Relaxed structures from a DFT study of an adlayer of Me-amd on Ru(0001)

They can include metastable forms and reference structures, such as a clean host or a free molecule. Learned potentials proposed many of the starting structures, and made any amorphous part.

A slab (C24H54N12Ru100), relaxed in rev-vdW-DF2 with the first 50 atoms held:
190
Lattice="13.5531 0 0 -6.7765 11.7373 0 0 0 25" pbc="T T F"
Ru 0 1.565 6
Ru 2.711 1.565 6
Ru 5.421 1.565 6
Ru 8.132 1.565 6
Ru 10.842 1.565 6
Ru -1.355 3.912 6
Ru 1.355 3.912 6
Ru 4.066 3.912 6
Ru 6.777 3.912 6
Ru 9.487 3.912 6
Ru -2.711 6.26 6
Ru 0 6.26 6
Ru 2.711 6.26 6
Ru 5.421 6.26 6
Ru 8.132 6.26 6
Ru -4.066 8.607 6
Ru -1.355 8.607 6
Ru 1.355 8.607 6
Ru 4.066 8.607 6
Ru 6.776 8.607 6
Ru -5.421 10.955 6
Ru -2.711 10.955 6
Ru 0 10.955 6
Ru 2.711 10.955 6
Ru 5.421 10.955 6
Ru 1.355 0.782 8.138
Ru 4.066 0.782 8.138
Ru 6.777 0.782 8.138
Ru 9.487 0.782 8.138
Ru 12.198 0.782 8.138
Ru 0 3.13 8.138
Ru 2.711 3.13 8.138
Ru 5.421 3.13 8.138
Ru 8.132 3.13 8.138
Ru 10.843 3.13 8.138
Ru -1.355 5.477 8.138
Ru 1.355 5.477 8.138
Ru 4.066 5.477 8.138
Ru 6.777 5.477 8.138
Ru 9.487 5.477 8.138
Ru -2.711 7.825 8.138
Ru 0 7.825 8.138
Ru 2.711 7.825 8.138
Ru 5.421 7.825 8.138
Ru 8.132 7.825 8.138
Ru -4.066 10.172 8.138
Ru -1.355 10.172 8.138
Ru 1.355 10.172 8.138
Ru 4.066 10.172 8.138
Ru 6.777 10.172 8.138
Ru 0.004 1.558 10.283
Ru 2.711 1.565 10.318
Ru 5.424 1.556 10.289
Ru 8.13 1.563 10.28
Ru 10.833 1.56 10.278
Ru -1.361 3.909 10.26
Ru 1.362 3.92 10.289
Ru 4.058 3.913 10.283
Ru 6.774 3.92 10.261
Ru 9.491 3.914 10.255
Ru 2.715 6.245 10.265
Ru -2.716 6.264 10.255
Ru 0.002 6.259 10.279
Ru 5.423 6.272 10.28
Ru 8.131 6.255 10.256
Ru -4.061 8.606 10.261
Ru -1.348 8.601 10.278
Ru 1.341 8.609 10.258
Ru 4.07 8.595 10.258
Ru 6.777 8.609 10.279
Ru -5.431 10.957 10.287
Ru -2.705 10.962 10.282
Ru -0.016 10.96 10.262
Ru 2.716 10.967 10.26
Ru 5.433 10.968 10.264
Ru -0.028 3.142 12.298
Ru 5.446 3.148 12.297
Ru 10.832 3.146 12.295
Ru 6.798 5.479 12.297
Ru 9.486 5.477 12.295
Ru -2.719 7.807 12.295
Ru 2.735 7.845 12.274
Ru -4.059 10.141 12.297
Ru 1.359 10.137 12.274
Ru 4.036 10.184 12.272
Ru 1.321 0.731 12.4
Ru 4.133 0.774 12.401
Ru 6.828 0.793 12.368
Ru 9.443 0.785 12.357
Ru 12.199 0.818 12.404
Ru 8.133 3.148 12.404
Ru 2.684 3.19 12.401
Ru -1.373 5.465 12.403
Ru 1.315 5.513 12.366
Ru 4.101 5.46 12.404
Ru 0.026 7.785 12.36
Ru 8.153 7.817 12.404
Ru 5.441 7.867 12.359
Ru 6.768 10.122 12.366
Ru -1.384 10.154 12.405
N 5.944 8.986 14.249
N 8.265 0.655 14.258
N 0.731 6.786 14.254
H 2.676 7.682 14.28
H 1.68 10.261 14.257
H 4.222 10.262 14.27
N 0.974 0.142 14.43
N 4.827 0.766 14.428
H 0.54 2.741 14.436
H 4.817 2.86 14.434
N 2.354 3.787 14.432
H -3.99 10.828 14.432
N 12.368 0.946 14.499
N 8.111 2.95 14.496
N 4.127 5.256 14.498
N -1.201 5.54 14.497
N 7.992 7.941 14.499
N -1.569 10.231 14.496
H 10.589 2.001 14.675
H 10.677 4.336 14.742
H 8.008 5.009 14.738
H 5.939 6.253 14.674
H -3.675 7.115 14.749
H -1.616 8.165 14.667
C 4.822 9.604 14.948
C 1.82 7.452 14.962
C 1.553 11.117 14.965
C -0.106 0.495 15.138
C 8.17 1.76 15.063
C 3.199 4.548 15.139
C -0.209 6.2 15.062
C 6.92 8.467 15.06
C -1.715 11.391 15.138
C 4.812 2.02 15.153
C 1.27 3.155 15.156
C -4.713 11.254 15.152
C 11.272 1.425 15.314
C 5.082 5.985 15.306
C -1.435 9.039 15.307
C 7.991 4.107 15.366
C -2.142 4.861 15.369
C 9.053 7.479 15.376
H 1.513 8.409 15.419
H 4.124 8.867 15.381
H 0.644 10.905 15.542
H 2.434 11.043 15.631
H 2.272 6.814 15.735
H 4.645 6.92 15.704
H -0.416 8.947 15.729
H 5.151 10.294 15.74
H 2.62 0.249 15.764
H 10.7 0.588 15.759
H 3.895 2.128 15.76
H 5.689 2.152 15.806
H 1.628 2.308 15.768
H 0.717 3.855 15.804
H -5.045 10.426 15.8
H 7.037 4.093 15.924
H -1.635 4.12 16.013
H -2.687 5.562 16.028
H 8.726 6.655 16.036
H -4.122 8.296 16.018
H 11.605 2.073 16.144
H 8.814 4.169 16.101
H 5.453 5.401 16.168
H -2.148 9.01 16.15
C 8.191 1.656 16.572
C -0.171 6.33 16.569
C 6.779 8.435 16.567
C -0.107 0.46 16.656
C 3.169 4.568 16.657
C -1.673 11.408 16.655
H 8.093 0.63 16.936
H -1.146 6.684 16.938
H 0.594 7.028 16.923
H 7.004 7.425 16.941
H 5.775 8.704 16.908
H 9.137 2.066 16.965
H 7.386 2.255 17.025
H -0.813 10.846 17.049
H 5.14 0.683 17.065
H -0.096 1.488 17.055
H 4.046 4.031 17.057
H 2.277 4.086 17.067
H 0.009 5.357 17.056
H 3.223 5.591 17.059
H 7.496 9.115 17.057
H -2.575 10.92 17.061
H -6.013 11.678 17.067
H 5.763 11.72 17.058

A slab (C24H54N12Ru100), relaxed in rev-vdW-DF2 with the first 50 atoms held:
190
Lattice="13.5531 0 0 -6.7765 11.7373 0 0 0 25" pbc="T T F"
Ru 0 1.565 6
Ru 2.711 1.565 6
Ru 5.421 1.565 6
Ru 8.132 1.565 6
Ru 10.842 1.565 6
Ru -1.355 3.912 6
Ru 1.355 3.912 6
Ru 4.066 3.912 6
Ru 6.777 3.912 6
Ru 9.487 3.912 6
Ru -2.711 6.26 6
Ru 0 6.26 6
Ru 2.711 6.26 6
Ru 5.421 6.26 6
Ru 8.132 6.26 6
Ru -4.066 8.607 6
Ru -1.355 8.607 6
Ru 1.355 8.607 6
Ru 4.066 8.607 6
Ru 6.776 8.607 6
Ru -5.421 10.955 6
Ru -2.711 10.955 6
Ru 0 10.955 6
Ru 2.711 10.955 6
Ru 5.421 10.955 6
Ru 1.355 0.782 8.138
Ru 4.066 0.782 8.138
Ru 6.777 0.782 8.138
Ru 9.487 0.782 8.138
Ru 12.198 0.782 8.138
Ru 0 3.13 8.138
Ru 2.711 3.13 8.138
Ru 5.421 3.13 8.138
Ru 8.132 3.13 8.138
Ru 10.843 3.13 8.138
Ru -1.355 5.477 8.138
Ru 1.355 5.477 8.138
Ru 4.066 5.477 8.138
Ru 6.777 5.477 8.138
Ru 9.487 5.477 8.138
Ru -2.711 7.825 8.138
Ru 0 7.825 8.138
Ru 2.711 7.825 8.138
Ru 5.421 7.825 8.138
Ru 8.132 7.825 8.138
Ru -4.066 10.172 8.138
Ru -1.355 10.172 8.138
Ru 1.355 10.172 8.138
Ru 4.066 10.172 8.138
Ru 6.777 10.172 8.138
Ru -0.01 1.567 10.287
Ru 2.716 1.572 10.282
Ru 5.405 1.57 10.262
Ru 8.137 1.577 10.261
Ru 10.854 1.578 10.264
Ru -1.351 3.905 10.283
Ru 1.356 3.913 10.318
Ru 4.068 3.904 10.289
Ru 6.775 3.91 10.28
Ru 9.478 3.908 10.278
Ru -2.716 6.256 10.26
Ru 0.006 6.267 10.288
Ru 2.703 6.26 10.283
Ru 5.419 6.267 10.261
Ru 8.135 6.261 10.255
Ru -4.071 8.611 10.255
Ru -1.354 8.606 10.279
Ru 1.36 8.592 10.265
Ru 4.067 8.619 10.28
Ru 6.776 8.603 10.256
Ru -2.703 10.949 10.278
Ru 2.715 10.942 10.258
Ru -5.416 10.953 10.261
Ru -0.014 10.956 10.258
Ru 5.421 10.957 10.279
Ru 6.78 0.747 12.274
Ru 1.362 0.751 12.297
Ru 9.458 0.793 12.272
Ru -1.383 5.489 12.298
Ru 4.091 5.496 12.297
Ru 9.476 5.493 12.295
Ru 5.443 7.827 12.297
Ru 8.131 7.824 12.295
Ru -4.074 10.154 12.295
Ru 1.38 10.192 12.274
Ru 12.189 0.732 12.366
Ru 4.037 0.763 12.404
Ru -0.034 3.078 12.4
Ru 2.778 3.122 12.401
Ru 5.472 3.14 12.368
Ru 8.088 3.133 12.357
Ru 10.843 3.166 12.404
Ru 1.329 5.537 12.401
Ru 6.778 5.496 12.403
Ru -2.728 7.812 12.403
Ru 2.745 7.808 12.404
Ru -0.041 7.86 12.366
Ru -1.33 10.132 12.36
Ru 4.086 10.215 12.359
Ru 6.797 10.164 12.404
N 4.588 11.332 14.248
H 7.125 0.876 14.256
H 9.633 0.86 14.268
N 6.911 3.004 14.257
N -0.623 9.133 14.254
H 1.325 10.021 14.279
H 1.429 1.436 14.432
N -0.382 2.49 14.43
N 3.472 3.111 14.428
H -0.815 5.089 14.436
H 3.464 5.206 14.435
N 1 6.133 14.433
N 3.851 0.84 14.495
N 11.013 3.294 14.498
N 6.758 5.298 14.495
N 2.773 7.603 14.498
N -2.555 7.887 14.497
N 6.635 10.288 14.499
H 9.232 4.346 14.675
H 9.326 6.679 14.742
H 6.669 7.357 14.736
H 4.587 8.597 14.673
H -5.037 9.448 14.748
H -2.977 10.51 14.666
C 10.242 0.212 14.948
C 6.976 1.728 14.964
C 0.466 9.798 14.96
C 3.706 1.999 15.137
C -1.462 2.844 15.138
C 6.812 4.109 15.062
C 1.846 6.894 15.139
C -1.564 8.547 15.062
C 5.565 10.815 15.06
C 0.708 1.866 15.152
C 3.456 4.366 15.153
C -0.085 5.503 15.156
C 9.915 3.772 15.313
C 3.729 8.33 15.306
C -2.791 11.384 15.305
C 6.641 6.456 15.364
C -3.495 7.206 15.369
C 7.696 9.825 15.375
H 0.161 10.758 15.413
H 2.774 11.211 15.39
H 6.06 1.506 15.526
H 7.847 1.661 15.644
H 10.569 0.911 15.731
H 0.914 9.162 15.738
H 3.293 9.267 15.703
H -1.771 11.29 15.723
H 0.377 1.04 15.803
H 1.266 2.599 15.761
H 9.345 2.934 15.758
H 2.538 4.473 15.758
H 4.332 4.496 15.809
H 0.272 4.655 15.768
H -0.637 6.203 15.804
H 5.683 6.451 15.915
H -2.986 6.467 16.014
H -4.042 7.906 16.027
H 7.366 9.011 16.045
H -5.469 10.644 16.008
H 10.248 4.421 16.143
H 7.459 6.511 16.105
H 4.098 7.747 16.168
H -3.501 11.356 16.151
C 6.823 4.002 16.571
C -1.525 8.68 16.569
C 5.427 10.786 16.566
C 3.746 2.015 16.654
C -1.462 2.81 16.656
C 1.816 6.913 16.657
H 6.684 2.979 16.931
H -2.504 9.025 16.937
H -0.768 9.384 16.921
H 5.621 9.768 16.938
H 4.434 11.086 16.913
H 4.606 1.453 17.049
H 7.784 4.372 16.968
H 6.041 4.63 17.022
H 2.844 1.527 17.059
H -0.587 2.3 17.068
H 11.188 2.326 17.059
H 3.783 3.028 17.065
H -1.46 3.839 17.053
H 0.926 6.428 17.068
H 2.695 6.379 17.056
H -1.336 7.709 17.056
H 1.866 7.936 17.06
H 6.168 11.441 17.055

A slab (C24H54N12Ru100), relaxed in rev-vdW-DF2 with the first 50 atoms held:
190
Lattice="13.5531 0 0 -6.7765 11.7373 0 0 0 25" pbc="T T F"
Ru 0 1.565 6
Ru 2.711 1.565 6
Ru 5.421 1.565 6
Ru 8.132 1.565 6
Ru 10.842 1.565 6
Ru -1.355 3.912 6
Ru 1.355 3.912 6
Ru 4.066 3.912 6
Ru 6.777 3.912 6
Ru 9.487 3.912 6
Ru -2.711 6.26 6
Ru 0 6.26 6
Ru 2.711 6.26 6
Ru 5.421 6.26 6
Ru 8.132 6.26 6
Ru -4.066 8.607 6
Ru -1.355 8.607 6
Ru 1.355 8.607 6
Ru 4.066 8.607 6
Ru 6.776 8.607 6
Ru -5.421 10.955 6
Ru -2.711 10.955 6
Ru 0 10.955 6
Ru 2.711 10.955 6
Ru 5.421 10.955 6
Ru 1.355 0.782 8.138
Ru 4.066 0.782 8.138
Ru 6.777 0.782 8.138
Ru 9.487 0.782 8.138
Ru 12.198 0.782 8.138
Ru 0 3.13 8.138
Ru 2.711 3.13 8.138
Ru 5.421 3.13 8.138
Ru 8.132 3.13 8.138
Ru 10.843 3.13 8.138
Ru -1.355 5.477 8.138
Ru 1.355 5.477 8.138
Ru 4.066 5.477 8.138
Ru 6.777 5.477 8.138
Ru 9.487 5.477 8.138
Ru -2.711 7.825 8.138
Ru 0 7.825 8.138
Ru 2.711 7.825 8.138
Ru 5.421 7.825 8.138
Ru 8.132 7.825 8.138
Ru -4.066 10.172 8.138
Ru -1.355 10.172 8.138
Ru 1.355 10.172 8.138
Ru 4.066 10.172 8.138
Ru 6.777 10.172 8.138
Ru -0.011 1.567 10.288
Ru 2.715 1.572 10.282
Ru 5.405 1.57 10.264
Ru 8.138 1.577 10.258
Ru 10.854 1.578 10.263
Ru -1.352 3.905 10.283
Ru 1.355 3.913 10.318
Ru 4.067 3.904 10.288
Ru 6.774 3.911 10.28
Ru 9.476 3.908 10.278
Ru -2.717 6.256 10.26
Ru 0.006 6.267 10.288
Ru 2.702 6.26 10.282
Ru 5.419 6.266 10.261
Ru 8.135 6.262 10.254
Ru -4.07 8.611 10.255
Ru -1.353 8.607 10.278
Ru 1.361 8.591 10.264
Ru 4.067 8.618 10.278
Ru 6.776 8.602 10.255
Ru -2.703 10.949 10.279
Ru 2.717 10.944 10.261
Ru -5.416 10.953 10.261
Ru -0.014 10.957 10.258
Ru 5.421 10.957 10.28
Ru 6.784 0.749 12.273
Ru 1.361 0.75 12.297
Ru 9.457 0.798 12.274
Ru -1.384 5.489 12.298
Ru 4.09 5.495 12.297
Ru 9.476 5.494 12.295
Ru 5.443 7.826 12.296
Ru 8.133 7.824 12.295
Ru -4.074 10.154 12.296
Ru 1.379 10.191 12.272
Ru 12.184 0.733 12.368
Ru 4.037 0.764 12.404
Ru -0.036 3.078 12.4
Ru 2.777 3.121 12.401
Ru 5.472 3.146 12.369
Ru 8.084 3.13 12.359
Ru 10.841 3.164 12.403
Ru 1.327 5.536 12.401
Ru 6.776 5.499 12.403
Ru -2.724 7.813 12.405
Ru 2.746 7.806 12.405
Ru -0.038 7.861 12.364
Ru -1.327 10.134 12.359
Ru 4.09 10.208 12.357
Ru 6.796 10.162 12.401
N -0.604 9.136 14.248
H 9.396 0.43 14.253
H 6.698 0.883 14.281
N 6.877 3.016 14.256
H 1.362 9.994 14.269
N 4.572 11.294 14.255
H 1.426 1.441 14.434
N -0.392 2.482 14.428
N 3.467 3.112 14.429
H -0.819 5.088 14.437
H 3.466 5.206 14.433
N 1 6.126 14.434
N 3.851 0.841 14.497
N 11.005 3.291 14.495
N 6.758 5.312 14.497
N 2.775 7.595 14.499
N -2.535 7.891 14.5
N 6.636 10.28 14.494
H 9.24 4.368 14.664
H 6.559 7.365 14.74
H 4.577 8.612 14.675
H -5.088 9.331 14.735
H -2.974 10.511 14.674
H 9.351 6.681 14.752
C 0.493 9.8 14.947
C 10.211 0.139 14.961
C 6.912 1.741 14.964
C 3.702 1.999 15.138
C -1.472 2.837 15.136
C 6.835 4.124 15.063
C 1.847 6.885 15.14
C -1.542 8.553 15.06
C 5.579 10.829 15.06
C 0.703 1.87 15.153
C 3.462 4.367 15.152
C -0.086 5.496 15.157
C 9.906 3.773 15.304
C 3.736 8.309 15.313
C -2.773 11.387 15.306
H 7.892 1.536 15.43
C 6.64 6.468 15.369
C -3.467 7.206 15.377
C 7.699 9.806 15.363
H 0.202 10.77 15.384
H 10.476 1.047 15.518
H 2.945 11.158 15.646
H 6.127 1.664 15.731
H 9.315 2.938 15.726
H 0.93 9.169 15.735
H -1.744 11.296 15.7
H 0.379 1.047 15.81
H 1.257 2.612 15.756
H 2.551 4.48 15.767
H 4.346 4.496 15.798
H 0.27 4.645 15.766
H -0.634 6.196 15.808
H 3.296 9.222 15.755
H -5.38 10.64 15.911
H 5.741 6.401 16.007
H -2.952 6.464 16.015
H 7.516 6.586 16.033
H -4.01 7.902 16.043
H 10.237 4.404 16.147
H 4.132 7.699 16.145
H 7.339 9.071 16.105
H -3.462 11.361 16.169
C 6.927 4.027 16.57
C -1.498 8.691 16.567
C 5.481 10.876 16.569
C 3.735 2.018 16.656
C -1.479 2.794 16.654
C 1.819 6.903 16.658
H 7.134 3.015 16.927
H 7.73 4.686 16.937
H -2.48 9.023 16.939
H -0.749 9.408 16.911
H 4.669 11.514 16.928
H 11.158 2.33 17.048
H 5.314 9.86 16.968
H 6.418 11.234 17.019
H 2.83 1.53 17.056
H 4.592 1.458 17.059
H -0.619 2.258 17.065
H 3.766 3.031 17.065
H -1.452 3.82 17.058
H 5.998 4.373 17.055
H 0.942 6.399 17.071
H 2.711 6.388 17.054
H -1.291 7.724 17.057
H 1.85 7.927 17.061

A slab (C24H54N12Ru100), relaxed in rev-vdW-DF2 with the first 50 atoms held:
190
Lattice="13.5531 0 0 -6.7765 11.7373 0 0 0 25" pbc="T T F"
Ru 0 1.565 6
Ru 2.711 1.565 6
Ru 5.421 1.565 6
Ru 8.132 1.565 6
Ru 10.842 1.565 6
Ru -1.355 3.912 6
Ru 1.355 3.912 6
Ru 4.066 3.912 6
Ru 6.777 3.912 6
Ru 9.487 3.912 6
Ru -2.711 6.26 6
Ru 0 6.26 6
Ru 2.711 6.26 6
Ru 5.421 6.26 6
Ru 8.132 6.26 6
Ru -4.066 8.607 6
Ru -1.355 8.607 6
Ru 1.355 8.607 6
Ru 4.066 8.607 6
Ru 6.776 8.607 6
Ru -5.421 10.955 6
Ru -2.711 10.955 6
Ru 0 10.955 6
Ru 2.711 10.955 6
Ru 5.421 10.955 6
Ru 1.355 0.782 8.138
Ru 4.066 0.782 8.138
Ru 6.777 0.782 8.138
Ru 9.487 0.782 8.138
Ru 12.198 0.782 8.138
Ru 0 3.13 8.138
Ru 2.711 3.13 8.138
Ru 5.421 3.13 8.138
Ru 8.132 3.13 8.138
Ru 10.843 3.13 8.138
Ru -1.355 5.477 8.138
Ru 1.355 5.477 8.138
Ru 4.066 5.477 8.138
Ru 6.777 5.477 8.138
Ru 9.487 5.477 8.138
Ru -2.711 7.825 8.138
Ru 0 7.825 8.138
Ru 2.711 7.825 8.138
Ru 5.421 7.825 8.138
Ru 8.132 7.825 8.138
Ru -4.066 10.172 8.138
Ru -1.355 10.172 8.138
Ru 1.355 10.172 8.138
Ru 4.066 10.172 8.138
Ru 6.777 10.172 8.138
Ru 2.708 1.548 10.263
Ru -0.007 1.583 10.288
Ru 5.418 1.565 10.269
Ru 8.139 1.57 10.272
Ru 10.851 1.563 10.275
Ru -1.358 3.913 10.277
Ru 1.343 3.919 10.284
Ru 4.075 3.918 10.254
Ru 6.768 3.912 10.298
Ru 9.484 3.917 10.276
Ru -2.704 6.261 10.279
Ru 0.002 6.267 10.261
Ru 2.707 6.273 10.261
Ru 5.433 6.255 10.263
Ru 8.135 6.256 10.294
Ru -4.067 8.61 10.268
Ru -1.361 8.615 10.264
Ru 1.358 8.609 10.268
Ru 4.056 8.621 10.287
Ru 6.787 8.612 10.264
Ru -5.426 10.957 10.268
Ru -2.703 10.972 10.278
Ru 0.001 10.951 10.261
Ru 2.713 10.952 10.275
Ru 5.424 10.957 10.299
Ru 1.372 0.803 12.309
Ru 9.474 0.775 12.301
Ru 2.686 3.148 12.274
Ru 8.126 3.112 12.313
Ru -1.35 5.499 12.311
Ru 1.405 5.495 12.316
Ru 4.076 5.452 12.278
Ru -2.695 7.848 12.294
Ru 5.406 7.814 12.286
Ru 8.111 7.868 12.349
Ru -1.343 10.179 12.299
Ru 1.346 10.182 12.304
Ru 12.238 0.745 12.384
Ru 4.088 0.827 12.371
Ru 6.795 0.775 12.393
Ru 5.386 3.09 12.356
Ru 10.832 3.125 12.384
Ru -0.035 3.188 12.4
Ru 6.798 5.439 12.421
Ru 9.491 5.512 12.387
Ru 2.688 7.784 12.378
Ru -0.013 7.857 12.402
Ru 6.794 10.114 12.354
Ru -4.04 10.18 12.396
Ru 4.05 10.214 12.418
H 5.759 7.51 14.216
N 7.44 8.836 14.229
H 0.9 1.348 14.336
N 4.595 1.928 14.27
H 2.822 3.097 14.305
N 12.621 0.319 14.427
N -0.403 3.711 14.45
H 4.088 5.953 14.351
N 2.274 7 14.363
N 6.633 0.872 14.486
N 10.924 3.085 14.466
N 7.133 5.173 14.507
N 9.37 5.762 14.469
H -2.19 6.382 14.502
N 0.165 7.914 14.504
N -4.151 10.02 14.5
N 4.058 10.593 14.518
H 8.877 2.67 14.613
H 1.426 4.684 14.582
H 8.532 0.093 14.718
H 5.267 4.301 14.689
H -1.718 8.753 14.691
H 2.251 9.596 14.745
H -2.322 10.953 14.788
C 6.317 8.194 14.906
C 3.484 2.529 14.996
C 0.292 0.772 15.071
C 5.569 1.382 15.065
C -1.517 3.364 15.125
C 3.359 6.36 15.081
C 1.243 7.451 15.115
C -5.183 9.412 15.051
C 4.999 11.308 15.143
C 9.789 2.625 15.236
C 8.261 5.498 15.154
C -3.044 6.291 15.196
C 7.64 0.27 15.332
C 0.674 4.256 15.258
C 6.065 4.657 15.345
C -0.855 8.527 15.329
H 5.604 8.921 15.313
C 3.117 9.878 15.358
C -3.2 10.669 15.382
H -5.878 11.669 15.437
H 9.928 1.573 15.541
H 2.838 1.781 15.488
H -3.255 7.299 15.593
H 3.029 5.516 15.714
H 3.938 7.06 15.714
H 6.643 7.5 15.697
H 0.528 11.033 15.728
H 3.809 3.268 15.751
H 3.56 8.949 15.759
H -0.508 9.476 15.776
H -3.631 11.588 15.821
H 0.124 1.477 15.901
H 1.182 3.488 15.878
H 0.321 5.057 15.929
H 6.403 3.809 15.967
H 5.645 5.423 16.027
H -2.719 5.647 16.03
H 9.612 3.229 16.142
H 7.917 0.909 16.19
H -1.187 7.873 16.156
H -2.874 10.02 16.214
H 2.762 10.471 16.219
C 5.436 1.306 16.571
C -1.507 3.273 16.642
C 1.308 7.486 16.628
C -5.323 9.354 16.557
C 8.245 5.54 16.672
C 5.085 11.26 16.657
H 5.609 0.273 16.911
H 4.454 1.621 16.933
H 7.202 9.158 16.874
H 11.552 2.348 16.968
H 7.365 6.082 17.048
H 2.243 7.083 17.024
H 1.208 8.525 16.982
H -4.686 8.556 16.976
H 5.052 10.226 17.034
H -5.003 10.296 17.023
H 5.995 11.734 17.036
H 10.998 0.043 17.104
H 6.195 1.931 17.07
H -0.495 3.28 17.056
H -2.057 4.108 17.108
H 8.183 4.523 17.093
H 9.136 6.019 17.086
H 0.476 6.922 17.08

A slab (C28H63N14Ru100), relaxed in rev-vdW-DF2 with the first 50 atoms held:
205
Lattice="13.5531 0 0 -6.7765 11.7373 0 0 0 25" pbc="T T F"
Ru 0 1.565 6
Ru 2.711 1.565 6
Ru 5.421 1.565 6
Ru 8.132 1.565 6
Ru 10.842 1.565 6
Ru -1.355 3.912 6
Ru 1.355 3.912 6
Ru 4.066 3.912 6
Ru 6.777 3.912 6
Ru 9.487 3.912 6
Ru -2.711 6.26 6
Ru 0 6.26 6
Ru 2.711 6.26 6
Ru 5.421 6.26 6
Ru 8.132 6.26 6
Ru -4.066 8.607 6
Ru -1.355 8.607 6
Ru 1.355 8.607 6
Ru 4.066 8.607 6
Ru 6.776 8.607 6
Ru -5.421 10.955 6
Ru -2.711 10.955 6
Ru 0 10.955 6
Ru 2.711 10.955 6
Ru 5.421 10.955 6
Ru 1.355 0.782 8.138
Ru 4.066 0.782 8.138
Ru 6.777 0.782 8.138
Ru 9.487 0.782 8.138
Ru 12.198 0.782 8.138
Ru 0 3.13 8.138
Ru 2.711 3.13 8.138
Ru 5.421 3.13 8.138
Ru 8.132 3.13 8.138
Ru 10.843 3.13 8.138
Ru -1.355 5.477 8.138
Ru 1.355 5.477 8.138
Ru 4.066 5.477 8.138
Ru 6.777 5.477 8.138
Ru 9.487 5.477 8.138
Ru -2.711 7.825 8.138
Ru 0 7.825 8.138
Ru 2.711 7.825 8.138
Ru 5.421 7.825 8.138
Ru 8.132 7.825 8.138
Ru -4.066 10.172 8.138
Ru -1.355 10.172 8.138
Ru 1.355 10.172 8.138
Ru 4.066 10.172 8.138
Ru 6.777 10.172 8.138
Ru -0.001 6.264 10.247
Ru 6.761 8.608 10.249
Ru 0.002 1.556 10.261
Ru 2.715 1.558 10.288
Ru 5.417 1.577 10.314
Ru 8.125 1.567 10.281
Ru 10.835 1.576 10.282
Ru -1.371 3.915 10.285
Ru 1.352 3.912 10.251
Ru 4.079 3.896 10.282
Ru 6.775 3.895 10.309
Ru 9.495 3.901 10.305
Ru 8.13 6.247 10.276
Ru -2.72 6.253 10.267
Ru 2.717 6.265 10.256
Ru 5.42 6.262 10.26
Ru -4.057 8.617 10.266
Ru -1.367 8.618 10.259
Ru 1.366 8.624 10.271
Ru 4.06 8.615 10.286
Ru -5.39 10.954 10.277
Ru -2.712 10.961 10.304
Ru 0.003 10.962 10.28
Ru 2.719 10.958 10.292
Ru 5.418 10.96 10.282
Ru 6.776 0.777 12.325
Ru 9.491 0.78 12.319
Ru 12.184 0.789 12.303
Ru 0.008 3.126 12.288
Ru 2.68 3.183 12.339
Ru -1.332 5.525 12.341
Ru 1.353 5.489 12.261
Ru 4.058 5.484 12.284
Ru 6.759 5.492 12.303
Ru -2.702 7.83 12.289
Ru -0.022 7.837 12.275
Ru 8.104 7.818 12.271
Ru -1.349 10.164 12.322
Ru 6.788 10.179 12.271
Ru 1.348 0.756 12.367
Ru 4.032 0.763 12.424
Ru 8.18 3.116 12.418
Ru 9.454 5.474 12.381
Ru 2.671 7.801 12.355
Ru 5.407 7.823 12.359
Ru 1.361 10.151 12.387
Ru 4.116 10.187 12.425
Ru 5.363 3.171 12.473
Ru 10.931 3.166 12.451
Ru -3.975 10.081 12.473
H 7.864 8.09 14.083
H 7.21 9.876 14.107
H 0.498 2.866 14.327
N 1.423 0.596 14.428
N 2.518 3.413 14.387
N -1.246 5.651 14.398
H -0.706 7.686 14.39
N 2.385 7.734 14.411
N 5.404 7.921 14.446
N 1.283 9.758 14.434
H 12.9 0.509 14.529
N 3.729 0.74 14.501
N 8.577 3.171 14.479
N 9.251 5.377 14.458
H 3.543 6.011 14.521
H 6.123 5.982 14.478
N 4.366 9.987 14.534
H 8.66 1.113 14.591
N 11.542 3.479 14.55
N 4.802 3.666 14.583
H -3.47 7.292 14.586
C 7.94 9.139 14.575
H 0.256 11.531 14.557
H 5.712 1.212 14.711
N -4.316 9.633 14.697
H 10.908 1.551 14.834
H 3.198 11.659 14.797
C 1.193 3.487 14.937
H 0.811 4.518 14.935
H 6.771 4.079 14.97
C 2.566 0.645 15.123
C 3.583 3.637 15.143
C 8.873 4.295 15.138
C -1.544 4.582 15.136
C -0.748 6.82 15.086
C 1.739 8.688 15.082
C 4.946 8.959 15.148
C 0.219 0.396 15.195
C 8.305 1.954 15.207
C 9.593 6.548 15.232
C 2.853 6.591 15.152
C 5.953 6.811 15.182
C 0.446 10.661 15.188
C 4.896 0.86 15.347
H 7.234 1.792 15.349
C 11.271 2.374 15.443
H -0.531 10.194 15.397
C 3.809 10.997 15.411
C 5.873 3.864 15.535
H 2.032 5.917 15.452
H 0.256 6.649 15.497
H 7.425 8.894 15.514
H 6.927 11.125 15.643
H 6.916 7.024 15.678
H 8.701 7.021 15.666
H -1.631 11.627 15.787
H -1.407 7.159 15.904
C -3.736 9.506 15.934
H 4.584 11.593 15.921
H 0.126 1.12 16.021
H 12.167 2.042 15.983
H 1.098 3.07 15.955
H 5.269 6.451 15.962
H -3.281 6.331 16.07
H 3.399 6.871 16.067
N -2.447 9.62 16.108
H 0.911 11.021 16.129
H 4.759 1.589 16.156
H 8.794 1.878 16.19
H 10.517 2.611 16.207
H 6.05 2.971 16.156
H 5.698 4.682 16.244
H 3.16 10.576 16.194
C 2.496 0.63 16.638
C 3.449 3.912 16.632
C 8.716 4.395 16.644
C -1.268 4.656 16.631
C 1.459 8.562 16.566
H 0.377 8.558 16.738
C 5.082 8.982 16.661
H -0.227 4.965 16.812
H 3.852 4.904 16.883
H 8.149 5.305 16.895
H 2.263 1.633 17.029
H 2.41 3.892 16.972
H 1.868 7.647 17.003
H 5.812 8.254 17.028
H 5.393 9.977 17.01
H -5.072 11.703 16.992
H 3.435 0.302 17.09
H 8.171 3.543 17.06
H -1.893 5.422 17.115
H 1.858 9.418 17.131
H 7.892 9.52 17.07
H 4.021 3.188 17.229
H -1.435 3.709 17.151
H 9.682 4.47 17.164
H 4.122 8.764 17.155
C -4.61 9.228 17.167
H -4.578 8.161 17.439
H -0.861 9.849 17.446
C -1.927 9.581 17.459
H -2.008 8.583 17.939
H -4.215 9.778 18.029
H -2.404 10.301 18.156
